Relaxed structures: Pm-3m LaPd3(111) on P6/mmm YCu5(0001)

3 cells of LaPd3(111) on 4 of YCu5(0001), with [11-2] along [11-20]; the film is strained by −2.5% and −2.5% in the plane and +2.5% along its normal. The learned potential PET-MAD placed the film on the substrate, for up to three pairs of terminations. DFT then relaxed up to 6 Å on each side of the interface, with the rest of the substrate held and the rest of the film rigid, and the same atoms of each slab alone.

The interface (60 Cu, 15 La, 45 Pd and 12 Y atoms), relaxed in r2SCAN+rVV10:
132
Lattice="9.9897 0 0 -4.9949 8.6514 0 0 0 35.84" pbc="T T F"
Cu 2.495 1.444 6.761
Cu 7.49 1.444 6.761
Cu 0 2.886 6.761
Cu 4.995 2.886 6.761
Cu -0.002 5.769 6.761
Cu 4.993 5.769 6.761
Cu -2.497 7.211 6.761
Cu 2.498 7.211 6.761
Y 4.992 0.001 6.99
Y 9.987 0.001 6.99
Y 2.494 4.327 6.99
Y 7.489 4.327 6.99
Cu 2.497 0 8.776
Cu 7.492 0 8.776
Cu -1.249 2.163 8.776
Cu 1.25 2.164 8.777
Cu 3.746 2.163 8.776
Cu 6.245 2.164 8.777
Cu 0 4.326 8.776
Cu 4.995 4.326 8.776
Cu -3.746 6.489 8.776
Cu -1.247 6.49 8.777
Cu 1.249 6.489 8.776
Cu 3.747 6.49 8.777
Y 0 0.001 10.826
Y 4.995 0.001 10.826
Cu 2.498 1.443 10.777
Cu 7.493 1.443 10.777
Cu 0 2.884 10.777
Cu 4.995 2.884 10.777
Y -2.498 4.327 10.826
Y 2.497 4.327 10.826
Cu 0.001 5.768 10.777
Cu 4.996 5.768 10.777
Cu -2.497 7.21 10.777
Cu 2.497 7.21 10.777
Cu 7.492 0.003 12.781
Cu -1.252 2.169 12.767
Cu 1.246 2.166 12.784
Cu 3.749 2.163 12.781
Cu 6.246 2.165 12.754
Cu -0.004 4.326 12.754
Cu 5.002 4.325 12.767
Cu -3.744 6.485 12.755
Cu -1.25 6.485 12.767
Cu 1.248 6.485 12.782
Cu 3.751 6.487 12.784
Cu -2.5 8.649 12.782
Cu 7.471 1.482 14.746
Cu -0.029 2.924 14.748
Cu 5.043 2.884 14.746
Cu -0.027 5.729 14.746
Cu 5.046 5.761 14.748
Cu -2.515 7.166 14.746
Cu 2.5 1.443 14.753
Cu 2.5 7.211 14.753
Y -2.496 4.325 14.88
Y -0.002 0.007 14.969
Y 2.507 4.326 14.968
Y -0.004 8.642 14.968
Cu 7.487 0.025 16.712
Cu 1.23 2.18 16.709
Cu 3.773 2.169 16.713
Cu 1.229 6.472 16.71
Cu 3.773 6.479 16.71
Cu -2.5 8.624 16.709
Cu 6.231 2.138 16.834
Cu 8.75 2.145 16.755
Cu 0.024 4.326 16.832
Cu 4.977 4.323 16.756
Cu -3.755 6.508 16.832
Cu -1.237 6.505 16.753
Pd 5.007 0.019 17.973
Pd 2.472 4.325 17.967
Pd -4.98 8.627 17.966
La -2.496 4.325 18.857
Pd 7.589 1.385 18.994
Pd 0.001 2.776 18.986
Pd 4.9 2.937 18.995
Pd 4.903 5.713 18.987
Pd 0.005 5.875 18.992
Pd -2.404 7.265 18.992
La 2.493 1.445 19.226
La 2.506 7.206 19.226
La 5.824 1.433 21.407
Pd -1.668 2.889 21.403
La 0.838 4.322 21.409
Pd 5.837 4.323 21.404
Pd -1.669 5.757 21.404
La 5.825 7.21 21.41
Pd 8.321 0.013 21.54
Pd 0.815 1.452 21.537
Pd 3.347 2.885 21.54
Pd 3.35 5.756 21.538
Pd 0.819 7.193 21.537
Pd -1.669 8.63 21.537
Pd 1.669 0.004 23.946
Pd 6.664 0.004 23.946
La -0.828 1.446 23.946
Pd 4.166 1.446 23.946
Pd 1.669 2.887 23.946
Pd 6.664 2.887 23.946
Pd -0.828 4.329 23.946
La 4.166 4.329 23.946
Pd -3.326 5.771 23.946
Pd 1.669 5.771 23.946
La -0.828 7.213 23.946
Pd 4.166 7.213 23.946
Pd 5.014 0.033 26.428
La 2.503 1.448 26.384
Pd 7.465 1.449 26.428
Pd 0.019 2.917 26.428
Pd 5.013 2.865 26.426
La -2.492 4.332 26.384
Pd 2.47 4.333 26.428
Pd 0.018 5.748 26.426
Pd 5.014 5.801 26.428
Pd -2.525 7.217 26.428
La 2.503 7.216 26.384
Pd -4.977 8.632 26.426
Pd 8.334 0.019 28.767
Pd 0.821 1.451 28.765
Pd -1.658 2.88 28.764
Pd 3.339 2.903 28.767
Pd 5.816 4.335 28.765
Pd -1.655 5.787 28.767
Pd 3.337 5.764 28.764
Pd 0.821 7.219 28.765
Pd -1.658 8.648 28.764
La 5.828 1.456 29.116
La 0.833 4.34 29.116
La -4.162 7.224 29.116

The strained slab of Pm-3m LaPd3(111) alone (15 La and 45 Pd atoms), relaxed in r2SCAN+rVV10:
60
Lattice="9.9897 0 0 -4.9949 8.6514 0 0 0 24" pbc="T T F"
La 2.493 1.433 6.825
La 7.487 4.317 6.825
La 2.493 7.201 6.825
Pd 9.976 0.015 7.183
Pd 7.518 1.435 7.183
Pd -0.008 2.863 7.178
Pd 4.981 2.899 7.183
Pd 2.523 4.319 7.183
Pd 4.986 5.747 7.178
Pd -0.014 5.783 7.183
Pd -2.472 7.203 7.183
Pd -0.008 8.63 7.178
Pd 3.326 0.015 9.526
Pd 0.854 1.442 9.527
Pd -1.669 2.898 9.526
Pd 3.318 2.856 9.525
Pd 5.848 4.326 9.527
Pd -1.677 5.74 9.525
Pd 3.326 5.782 9.526
Pd 0.854 7.209 9.527
Pd 3.318 8.623 9.525
La 5.831 1.442 9.554
La 0.836 4.325 9.554
La -4.158 7.209 9.554
Pd 4.164 1.436 12.001
La 9.159 1.436 12.001
Pd 1.667 2.878 12.001
Pd 6.662 2.878 12.001
Pd -0.831 4.32 12.001
La 4.164 4.32 12.001
Pd 1.667 5.762 12.001
Pd 6.662 5.762 12.001
La -0.831 7.204 12.001
Pd 4.164 7.204 12.001
Pd -3.328 8.646 12.001
Pd 1.667 8.646 12.001
La 2.501 1.439 14.439
La -2.494 4.323 14.439
La 2.501 7.207 14.439
Pd 5.011 0.024 14.484
Pd 7.463 1.44 14.483
Pd 0.016 2.908 14.484
Pd 5.011 2.855 14.481
Pd 2.468 4.324 14.483
Pd 0.016 5.739 14.481
Pd 5.011 5.792 14.484
Pd -2.527 7.208 14.483
Pd -4.979 8.623 14.481
Pd 8.332 0.01 16.822
Pd 0.819 1.442 16.82
Pd 3.337 2.894 16.822
Pd 8.33 2.871 16.82
Pd 5.814 4.325 16.82
Pd -1.657 5.777 16.822
Pd 3.335 5.755 16.82
Pd 0.819 7.209 16.82
Pd -1.66 8.638 16.82
La 5.825 1.447 17.172
La 0.831 4.33 17.172
La -4.164 7.214 17.172

The interface (60 Cu, 15 La, 45 Pd and 12 Y atoms), relaxed in r2SCAN+rVV10:
132
Lattice="9.9897 0 0 -4.9949 8.6514 0 0 0 35.84" pbc="T T F"
Cu 2.493 0.002 6.742
Cu 7.488 0.002 6.742
Cu 1.243 2.161 6.74
Cu 3.744 2.163 6.743
Cu 6.238 2.161 6.74
Cu 8.739 2.163 6.743
Cu -0.004 4.327 6.742
Cu 4.991 4.327 6.742
Cu -1.254 6.487 6.74
Cu 1.246 6.488 6.743
Cu 3.741 6.487 6.74
Cu 6.241 6.488 6.743
Y 4.994 0 8.614
Y 9.989 0 8.614
Y -2.498 4.326 8.614
Y 2.497 4.326 8.614
Cu 2.496 1.444 8.686
Cu 7.491 1.444 8.686
Cu 0.001 2.885 8.686
Cu 4.996 2.885 8.686
Cu -0.002 5.77 8.686
Cu 4.993 5.77 8.686
Cu -2.496 7.211 8.686
Cu 2.499 7.211 8.686
Cu 2.494 0 10.669
Cu 7.489 0 10.669
Cu 1.248 2.163 10.671
Cu 3.745 2.162 10.669
Cu 6.242 2.163 10.671
Cu 8.74 2.162 10.669
Cu -0.003 4.326 10.669
Cu 4.992 4.326 10.669
Cu -1.25 6.489 10.671
Cu 1.248 6.487 10.669
Cu 3.745 6.489 10.671
Cu 6.243 6.487 10.669
Y 0.038 0.003 12.575
Y 7.471 4.291 12.576
Y 2.48 4.36 12.575
Y -0.001 8.65 12.613
Cu 7.513 1.402 12.687
Cu 2.521 1.478 12.688
Cu 0.001 2.886 12.687
Cu 4.949 2.882 12.687
Cu -0.044 5.767 12.69
Cu 4.995 5.77 12.688
Cu -2.477 7.173 12.69
Cu 2.516 7.248 12.688
Cu 1.25 2.162 14.689
Cu 6.24 2.158 14.652
Cu 8.739 2.159 14.681
Cu -0.001 4.327 14.685
Cu 4.993 4.322 14.681
Cu -3.744 6.488 14.685
Cu 1.246 6.488 14.652
Cu 3.744 6.489 14.689
Cu -2.497 8.649 14.652
Cu 7.471 0 14.758
Cu 3.756 2.145 14.759
Cu -1.24 6.504 14.764
Y 0.026 0.002 16.302
Y 2.487 4.35 16.302
Y 7.479 4.299 16.291
Y -0.005 8.644 16.528
Cu 2.458 1.382 16.766
Cu 7.454 1.499 16.77
Cu 0.006 2.888 16.79
Cu 5.065 2.88 16.77
Cu 0.085 5.753 16.775
Cu 4.998 5.774 16.79
Cu 2.465 7.146 16.766
Cu -2.553 7.275 16.776
Pd 5.82 1.429 18.938
Pd 0.814 1.47 18.88
Pd -1.632 2.877 18.865
Pd 0.809 4.286 18.888
Pd 5.806 4.35 18.867
Pd 3.364 5.766 18.878
Pd 0.827 7.213 18.936
Pd 5.806 7.169 18.889
Pd -1.659 8.648 18.935
La 3.326 2.88 19.233
La -1.666 5.765 19.233
La 3.329 8.645 19.233
La 1.659 0.001 21.489
Pd 6.646 0 21.526
Pd 4.171 1.428 21.525
Pd -0.825 1.454 21.544
Pd 1.651 2.886 21.547
La 6.664 2.889 21.483
Pd -0.823 4.311 21.542
Pd 4.172 4.337 21.544
La 1.671 5.762 21.489
Pd 6.644 5.767 21.542
Pd -0.826 7.219 21.526
Pd 4.174 7.197 21.547
Pd 0.004 0.004 24
La 4.998 0.004 24
Pd 2.501 1.446 24
Pd 7.496 1.446 24
La 0.004 2.888 24
Pd 4.998 2.888 24
Pd -2.494 4.33 24
Pd 2.501 4.33 24
Pd 0.004 5.771 24
La 4.999 5.771 24
Pd -2.494 7.213 24
Pd 2.501 7.213 24
La 8.33 0.007 26.437
La 3.335 2.89 26.437
La -1.66 5.774 26.437
Pd 3.302 0.008 26.481
Pd 0.85 1.423 26.48
Pd 5.846 1.475 26.482
Pd 8.297 2.892 26.481
Pd 5.845 4.307 26.48
Pd 0.851 4.359 26.482
Pd 3.302 5.775 26.481
Pd -4.144 7.243 26.482
Pd 0.85 7.19 26.48
Pd 6.648 0.009 28.819
Pd 4.169 1.438 28.818
Pd -0.823 1.461 28.82
Pd 1.653 2.893 28.819
Pd -0.826 4.322 28.818
Pd 4.172 4.345 28.82
Pd 6.648 5.777 28.819
Pd -0.823 7.229 28.82
Pd 4.169 7.206 28.818
La 1.665 0.014 29.17
La 6.66 2.898 29.17
La 1.665 5.782 29.17
